Relaxed structures from a DFT study of Mn on Ga's site at the Ga core of the 30° Shockley partial in GaAs (F-43m)

They can include metastable forms and reference structures, such as a clean host or a free molecule. Learned potentials proposed many of the starting structures, and made any amorphous part.

The defect in the dipole's cell (As288Ga287Mn, charge -2, net moment 4 μB), relaxed in r2SCAN:
576
Lattice="21.4436 -19.6645 0.9696 20.3312 19.6645 -0.8532 0 0 16.0337" pbc="T T T"
As 12.495 9.413 -0.372
Ga 28.726 10.23 -0.282
As 17.196 6.13 -0.189
As 24.154 6.12 -0.153
Ga 19.516 6.941 -0.154
Ga 26.461 6.936 -0.204
As 19.491 9.394 -0.165
As 26.429 9.388 -0.206
Ga 14.833 10.217 -0.234
Ga 21.807 10.209 -0.156
As 14.859 12.67 -0.209
Ga 24.221 3.667 -0.101
As 21.811 12.663 -0.118
Ga 17.187 13.489 -0.127
Ga 24.121 13.483 -0.144
As 24.149 15.937 -0.067
Ga 15.185 0.404 0.041
As 17.272 15.943 -0.029
Ga 19.592 16.774 -0.003
As 12.931 -0.445 0.103
Ga 26.852 -2.863 0.229
Ga 12.968 -2.903 0.277
As 31.658 -3.575 0.366
Ga 10.729 -6.281 0.473
Ga 31.631 -6.053 0.473
As 10.736 -3.873 0.477
As 8.395 -7.002 0.603
Ga 6.114 -2.886 0.734
Ga 34.041 -2.818 0.849
As 6.176 -0.416 0.898
Ga 3.928 0.432 0.98
As 41.215 -0.426 1.115
Ga 38.927 0.409 1.168
As 4.223 2.881 1.212
As 34.177 -0.365 1.287
Ga 6.586 3.68 1.278
As 6.639 6.142 1.371
Ga 34.49 3.757 1.523
As 34.524 6.197 1.548
Ga 8.985 6.933 1.549
Ga 11.332 10.262 1.607
As 11.421 2.803 1.677
As 32.193 2.993 1.679
As 13.688 6.129 1.713
Ga 29.909 6.999 1.677
As 29.891 9.437 1.699
Ga 13.735 3.669 1.789
Ga 27.683 3.673 1.848
As 27.623 6.131 1.792
Ga 16.017 6.941 1.801
As 16.004 9.395 1.782
As 22.965 9.388 1.844
Ga 18.328 10.212 1.839
Ga 25.274 10.203 1.808
As 25.268 12.653 1.842
As 9.553 -0.616 1.85
As 18.434 2.854 1.902
As 25.383 2.853 1.908
Ga 20.745 3.669 1.914
As 20.682 6.121 1.858
Ga 22.994 6.935 1.852
As 18.345 12.666 1.877
Ga 20.663 13.486 1.899
As 23.22 -0.421 2.043
As 30.049 -0.41 1.951
Ga 25.522 0.399 2.004
As 20.722 15.941 1.989
Ga 23.034 16.776 1.968
As 16.282 -0.417 2.092
Ga 11.738 0.38 2.064
Ga 18.576 0.405 2.054
As 18.731 -16.789 2.219
Ga 21.041 -15.96 2.185
As 21.038 -3.686 2.185
Ga 16.401 -2.869 2.206
Ga 23.35 -2.873 2.186
As 21.107 -13.503 2.256
Ga 16.498 -12.668 2.318
Ga 23.427 -12.685 2.265
As 16.501 -10.218 2.338
As 23.45 -10.227 2.289
Ga 18.81 -9.405 2.292
Ga 25.776 -9.413 2.33
As 18.787 -6.953 2.271
As 25.768 -6.956 2.3
Ga 14.154 -6.154 2.346
Ga 21.098 -6.139 2.254
As 14.11 -3.702 2.291
As 28.055 -3.677 2.271
Ga 30.386 -2.826 2.295
Ga 28.097 -6.133 2.366
Ga 9.556 -2.985 2.436
Ga 32.183 0.646 2.376
As 30.451 -10.254 2.475
Ga 11.878 -9.441 2.466
As 11.863 -7.002 2.491
As 32.796 -6.928 2.521
Ga 7.239 -6.194 2.625
As 7.254 -3.754 2.686
Ga 35.142 -6.147 2.751
Ga 7.521 0.399 2.836
As 35.195 -3.69 2.855
Ga 37.551 -2.894 2.946
As 2.829 -0.423 2.983
Ga 0.547 0.417 3.043
As 37.789 -0.438 3.16
Ga 35.503 0.358 3.257
As 7.791 2.831 3.278
As 35.616 2.852 3.472
Ga 10.166 3.589 3.604
As 10.163 6.076 3.587
Ga 33.377 6.994 3.57
As 12.496 9.408 3.641
Ga 31.086 3.843 3.693
As 31.05 6.26 3.684
Ga 12.493 6.934 3.691
Ga 28.738 10.227 3.725
As 14.929 2.85 3.836
As 28.842 2.857 3.841
As 17.194 6.119 3.82
Ga 26.467 6.946 3.802
As 19.494 9.39 3.844
As 26.434 9.397 3.802
Ga 14.83 10.219 3.772
As 14.85 12.68 3.801
As 21.917 2.852 3.929
Ga 17.252 3.667 3.886
Ga 24.22 3.668 3.906
As 24.16 6.122 3.854
Ga 19.514 6.936 3.855
Ga 21.81 10.209 3.853
As 21.822 12.664 3.89
Ga 17.182 13.487 3.884
Ga 24.134 13.488 3.864
As 24.186 15.945 3.94
Ga 22.058 0.4 4.036
Ga 28.919 0.373 3.977
As 17.239 15.943 3.984
Ga 19.567 16.772 4.004
As 19.762 -0.418 4.055
As 26.63 -0.424 4.051
Ga 15.074 0.402 4.07
As 22.185 -16.784 4.182
Ga 17.577 -15.968 4.241
Ga 24.515 -15.956 4.193
As 17.569 -3.69 4.21
As 24.53 -3.693 4.211
Ga 19.868 -2.87 4.177
Ga 26.853 -2.87 4.242
As 12.767 -0.436 4.161
As 17.639 -13.507 4.305
As 24.585 -13.499 4.272
Ga 19.949 -12.686 4.269
Ga 26.919 -12.687 4.334
As 19.964 -10.229 4.293
As 26.952 -10.224 4.349
Ga 22.281 -9.412 4.289
As 15.323 -6.962 4.338
As 22.264 -6.958 4.266
Ga 17.626 -6.141 4.276
Ga 24.586 -6.146 4.288
Ga 12.939 -2.885 4.29
As 13.046 -10.236 4.444
Ga 15.346 -9.41 4.353
As 29.3 -6.932 4.399
As 31.66 -3.582 4.387
Ga 29.287 -9.405 4.453
Ga 10.684 -6.152 4.489
Ga 31.635 -6.064 4.49
As 10.648 -3.69 4.499
As 8.39 -6.992 4.612
Ga 6.17 -2.897 4.736
Ga 34.044 -2.85 4.856
As 6.366 -0.433 4.856
Ga 32.255 0.644 4.862
Ga 4.06 0.412 4.96
As 41.154 -0.426 5.141
Ga 38.862 0.407 5.216
As 4.244 2.872 5.213
As 34.376 -0.435 5.291
Ga 6.597 3.674 5.275
As 6.645 6.138 5.371
Ga 34.511 3.746 5.495
As 32.227 2.971 5.643
As 34.533 6.188 5.55
Ga 8.988 6.93 5.554
Ga 11.33 10.259 5.618
As 11.387 2.789 5.697
As 13.679 6.113 5.726
Ga 29.904 7.003 5.715
As 29.89 9.441 5.72
Ga 13.72 3.649 5.804
Ga 27.674 3.678 5.829
As 27.618 6.135 5.801
Ga 16.011 6.931 5.806
As 16.003 9.386 5.782
Ga 18.327 10.206 5.844
Ga 25.272 10.199 5.818
As 30.241 -0.357 5.949
As 18.438 2.855 5.91
As 25.376 2.853 5.916
Ga 20.748 3.669 5.923
As 20.683 6.121 5.867
Ga 22.995 6.934 5.858
As 22.963 9.386 5.853
As 25.263 12.648 5.856
As 18.347 12.661 5.88
Ga 20.666 13.485 5.901
Ga 18.592 0.405 6.037
Ga 25.486 0.398 6.043
As 20.725 15.94 5.982
Ga 23.038 16.779 5.962
As 16.303 -0.421 6.056
As 23.193 -0.425 6.066
As 18.714 -16.791 6.232
Ga 21.03 -15.961 6.197
As 21.031 -3.689 6.194
Ga 16.404 -2.872 6.204
Ga 23.341 -2.876 6.191
Ga 11.594 0.37 6.187
As 21.1 -13.504 6.266
Ga 16.502 -12.67 6.324
Ga 23.421 -12.681 6.275
As 16.501 -10.219 6.348
As 23.449 -10.224 6.297
Ga 18.809 -9.407 6.302
Ga 25.777 -9.409 6.341
As 18.784 -6.955 6.283
As 25.774 -6.95 6.308
Ga 14.158 -6.157 6.345
Ga 21.094 -6.142 6.263
As 14.113 -3.707 6.281
As 28.073 -3.66 6.278
Ga 30.409 -2.793 6.317
As 11.866 -7.005 6.447
Ga 28.105 -6.121 6.376
As 30.451 -10.258 6.484
Ga 11.876 -9.442 6.451
As 32.79 -6.932 6.538
Ga 7.234 -6.203 6.641
Ga 9.529 -2.986 6.598
As 7.233 -3.767 6.725
Ga 35.134 -6.15 6.773
As 35.172 -3.693 6.873
As 2.858 -0.419 6.94
Ga 37.524 -2.887 6.968
Ga 0.571 0.415 7.014
Ga 7.369 0.418 6.956
As 9.54 -0.61 7.168
As 37.699 -0.424 7.214
As 7.759 2.845 7.298
Ga 35.4 0.431 7.362
As 35.596 2.894 7.492
Ga 10.15 3.594 7.623
As 10.155 6.077 7.598
Ga 33.372 6.989 7.573
As 12.494 9.405 7.65
Ga 31.089 3.72 7.685
As 31.07 6.175 7.683
Ga 12.487 6.933 7.7
Ga 28.725 10.23 7.735
As 14.944 2.849 7.844
As 28.814 2.878 7.84
As 17.195 6.13 7.829
Ga 26.459 6.936 7.813
As 26.429 9.388 7.812
Ga 14.833 10.205 7.773
As 14.861 12.655 7.798
Ga 29.007 0.431 7.923
As 21.915 2.849 7.94
Ga 17.256 3.678 7.893
Ga 24.22 3.667 7.917
As 24.153 6.12 7.865
Ga 19.515 6.941 7.864
As 19.49 9.394 7.854
Ga 21.807 10.208 7.862
As 21.81 12.663 7.9
Ga 17.186 13.486 7.884
Ga 24.12 13.482 7.874
As 26.699 -0.414 8.028
As 17.257 15.939 7.977
As 24.149 15.936 7.952
Ga 19.581 16.771 8.003
As 12.933 -0.445 8.12
As 19.731 -0.418 8.072
Ga 15.186 0.405 8.058
Ga 22.03 0.396 8.055
As 22.19 -16.787 8.183
Ga 24.52 -15.96 8.193
As 17.559 -3.687 8.22
As 24.523 -3.689 8.211
Ga 19.862 -2.87 8.187
Ga 26.839 -2.865 8.234
Ga 17.575 -15.967 8.258
As 17.635 -13.506 8.316
As 24.586 -13.503 8.274
Ga 19.946 -12.687 8.28
Ga 26.922 -12.696 8.338
As 19.965 -10.23 8.301
Ga 22.281 -9.413 8.298
As 15.312 -6.961 8.349
As 22.265 -6.958 8.273
Ga 17.617 -6.14 8.286
Ga 24.585 -6.144 8.293
Ga 12.969 -2.903 8.295
As 13.03 -10.227 8.45
As 26.95 -10.232 8.356
Ga 15.337 -9.412 8.361
As 29.293 -6.937 8.409
As 31.639 -3.583 8.408
Ga 29.284 -9.409 8.462
Ga 10.729 -6.281 8.491
Ga 31.626 -6.063 8.507
As 10.738 -3.874 8.495
As 8.395 -7.002 8.621
Ga 6.114 -2.886 8.752
Ga 34.021 -2.836 8.895
As 6.174 -0.417 8.915
Ga 3.925 0.431 8.997
As 41.206 -0.428 9.13
Ga 38.914 0.4 9.2
As 4.221 2.879 9.23
As 34.177 -0.386 9.33
Ga 6.585 3.678 9.295
As 6.637 6.139 9.388
Ga 34.487 3.743 9.534
As 34.524 6.187 9.559
Ga 8.983 6.93 9.566
Ga 11.327 10.264 9.625
As 11.421 2.804 9.695
As 32.191 2.977 9.699
As 13.687 6.129 9.732
Ga 29.909 6.997 9.691
As 29.892 9.436 9.714
Ga 13.736 3.67 9.807
As 27.623 6.132 9.808
Ga 16.015 6.946 9.818
As 16 9.402 9.8
Ga 25.273 10.203 9.825
As 9.555 -0.617 9.864
As 18.433 2.855 9.92
As 25.383 2.851 9.924
Ga 20.745 3.669 9.932
Ga 27.682 3.674 9.867
As 20.681 6.122 9.876
Ga 22.994 6.936 9.869
As 22.963 9.388 9.862
Ga 18.324 10.216 9.855
As 18.338 12.671 9.895
As 25.267 12.654 9.86
Ga 20.657 13.488 9.914
As 30.047 -0.425 9.975
Ga 25.523 0.397 10.023
As 20.71 15.942 10.002
Ga 23.025 16.775 9.983
As 16.283 -0.417 10.109
As 23.22 -0.422 10.059
Ga 11.74 0.381 10.08
Ga 18.577 0.405 10.072
As 18.725 -16.795 10.237
Ga 21.035 -15.965 10.202
As 21.037 -3.688 10.2
Ga 16.403 -2.869 10.224
Ga 23.349 -2.874 10.2
As 21.102 -13.507 10.273
Ga 16.495 -12.673 10.335
Ga 23.422 -12.69 10.282
As 23.443 -10.233 10.305
Ga 18.808 -9.408 10.308
Ga 25.768 -9.421 10.347
As 18.786 -6.955 10.288
As 25.755 -6.965 10.315
Ga 21.097 -6.141 10.27
As 14.112 -3.702 10.309
As 28.009 -3.69 10.272
Ga 30.326 -2.856 10.329
As 16.5 -10.221 10.354
Ga 14.155 -6.154 10.363
Ga 28.08 -6.144 10.383
Ga 32.181 0.631 10.418
As 30.448 -10.259 10.494
Ga 11.878 -9.441 10.482
As 11.864 -7.003 10.507
As 32.795 -6.931 10.544
Ga 9.556 -2.985 10.452
Ga 7.238 -6.194 10.642
Ga 35.148 -6.14 10.748
As 7.254 -3.754 10.703
Ga 7.52 0.399 10.85
As 35.179 -3.717 10.862
Ga 37.512 -2.914 10.951
As 2.825 -0.424 10.998
Ga 0.54 0.413 11.06
As 37.776 -0.452 11.183
Ga 35.495 0.362 11.322
As 7.792 2.831 11.295
As 35.619 2.861 11.486
Ga 10.166 3.591 11.621
As 10.164 6.077 11.604
Ga 33.379 6.992 11.583
Ga 31.085 3.845 11.707
As 31.05 6.261 11.698
Ga 12.492 6.94 11.709
As 12.495 9.413 11.658
Ga 28.738 10.227 11.741
As 17.191 6.125 11.838
Ga 26.467 6.946 11.819
As 26.434 9.398 11.818
Ga 14.826 10.236 11.791
As 14.84 12.693 11.82
As 14.929 2.851 11.853
As 21.918 2.851 11.946
As 28.842 2.857 11.857
Ga 17.251 3.671 11.904
Ga 24.221 3.667 11.923
As 24.161 6.122 11.871
Ga 19.512 6.94 11.873
As 19.49 9.394 11.861
Ga 21.807 10.211 11.87
As 21.817 12.667 11.906
Ga 17.171 13.497 11.902
Ga 24.13 13.489 11.881
Ga 28.924 0.373 11.996
As 24.179 15.946 11.956
As 17.224 15.951 12
Ga 19.551 16.77 12.019
As 19.763 -0.418 12.072
As 26.633 -0.426 12.069
Ga 15.075 0.403 12.087
Ga 22.059 0.399 12.053
As 22.18 -16.788 12.198
Ga 24.51 -15.96 12.209
As 17.572 -3.69 12.227
As 24.521 -3.694 12.229
Ga 19.872 -2.87 12.194
As 12.768 -0.435 12.176
Ga 17.576 -15.962 12.258
As 17.64 -13.503 12.322
As 24.58 -13.505 12.288
Ga 19.949 -12.685 12.286
As 19.964 -10.228 12.31
Ga 22.28 -9.413 12.306
As 22.262 -6.959 12.284
Ga 17.627 -6.141 12.293
Ga 24.582 -6.148 12.306
As 31.587 -3.602 12.347
Ga 12.94 -2.885 12.306
Ga 26.841 -2.873 12.259
Ga 26.913 -12.695 12.351
As 26.941 -10.235 12.365
Ga 15.347 -9.409 12.369
As 15.325 -6.961 12.354
As 29.277 -6.955 12.412
As 13.048 -10.238 12.458
Ga 29.273 -9.418 12.47
Ga 10.685 -6.153 12.505
Ga 31.593 -6.054 12.491
As 10.649 -3.69 12.515
As 8.39 -6.993 12.628
Ga 6.165 -2.897 12.752
Mn 33.96 -2.832 12.876
As 6.365 -0.433 12.871
Ga 32.292 0.654 12.905
Ga 4.059 0.412 12.975
As 41.152 -0.427 13.159
Ga 38.859 0.401 13.234
As 4.243 2.872 13.229
Ga 6.597 3.675 13.292
As 34.396 -0.41 13.362
As 6.646 6.138 13.387
Ga 34.512 3.752 13.51
As 34.534 6.194 13.566
Ga 8.989 6.934 13.571
Ga 11.33 10.281 13.63
As 11.388 2.791 13.713
As 32.223 2.987 13.661
As 13.679 6.117 13.742
Ga 29.905 7.004 13.73
As 29.891 9.441 13.736
Ga 13.72 3.652 13.822
Ga 27.675 3.679 13.845
As 27.619 6.136 13.817
Ga 16.009 6.94 13.825
As 15.998 9.397 13.803
Ga 25.272 10.2 13.834
As 18.438 2.855 13.926
As 25.378 2.852 13.933
Ga 20.748 3.669 13.939
As 20.683 6.122 13.883
Ga 22.995 6.934 13.874
As 22.963 9.387 13.869
Ga 18.324 10.212 13.862
As 25.262 12.649 13.872
As 18.342 12.667 13.897
Ga 20.661 13.488 13.919
As 30.252 -0.357 13.959
As 20.718 15.943 13.999
Ga 23.033 16.779 13.979
As 16.304 -0.421 14.073
As 23.195 -0.425 14.084
Ga 18.592 0.406 14.054
Ga 25.487 0.396 14.058
As 18.712 -16.792 14.247
Ga 21.026 -15.962 14.213
As 21.035 -3.688 14.214
Ga 16.405 -2.872 14.221
Ga 23.345 -2.876 14.214
Ga 11.594 0.372 14.201
As 21.1 -13.504 14.283
Ga 16.502 -12.665 14.34
Ga 23.42 -12.682 14.292
As 23.447 -10.225 14.314
Ga 18.81 -9.404 14.319
As 18.785 -6.953 14.301
As 25.77 -6.952 14.326
Ga 21.096 -6.141 14.282
As 14.114 -3.706 14.298
As 28.056 -3.662 14.299
Ga 30.392 -2.805 14.288
As 16.503 -10.215 14.365
Ga 25.774 -9.41 14.357
Ga 14.159 -6.157 14.361
Ga 28.1 -6.123 14.389
As 30.453 -10.254 14.499
Ga 11.878 -9.443 14.466
As 11.867 -7.005 14.463
As 32.794 -6.91 14.538
Ga 9.528 -2.985 14.613
Ga 7.233 -6.204 14.657
As 7.232 -3.766 14.74
Ga 35.141 -6.103 14.8
As 35.203 -3.662 14.898
Ga 37.523 -2.887 15.008
As 2.86 -0.418 14.956
Ga 0.574 0.415 15.028
Ga 7.37 0.418 14.971
As 9.541 -0.609 15.178
As 37.699 -0.416 15.238
As 7.76 2.846 15.315
Ga 35.412 0.494 15.36
As 35.608 2.938 15.52
Ga 10.151 3.596 15.639
As 10.156 6.08 15.615
Ga 33.373 6.992 15.589
Ga 31.087 3.731 15.698
As 31.069 6.183 15.701
Ga 12.488 6.939 15.716
Ga 29.009 0.429 15.92
As 14.944 2.849 15.86
As 28.816 2.878 15.856
Ga 17.256 3.678 15.908
As 26.702 -0.412 16.046
As 21.915 2.849 15.957
As 19.731 -0.418 16.089
Ga 22.03 0.397 16.072
As 22.19 -16.786 16.199
Ga 24.521 -15.958 16.209
As 17.559 -3.687 16.238
As 24.532 -3.686 16.238
Ga 19.862 -2.869 16.205
Ga 17.586 -15.949 16.274
As 17.642 -13.493 16.333
As 24.588 -13.501 16.29
Ga 19.952 -12.679 16.296
As 19.969 -10.223 16.319
Ga 22.284 -9.408 16.316
As 22.269 -6.954 16.292
Ga 17.617 -6.139 16.303
Ga 24.589 -6.141 16.313
Ga 26.923 -12.694 16.354
As 26.952 -10.229 16.372
Ga 15.337 -9.41 16.379
As 15.312 -6.959 16.366
As 29.298 -6.931 16.423
As 13.031 -10.225 16.467
Ga 29.286 -9.404 16.475
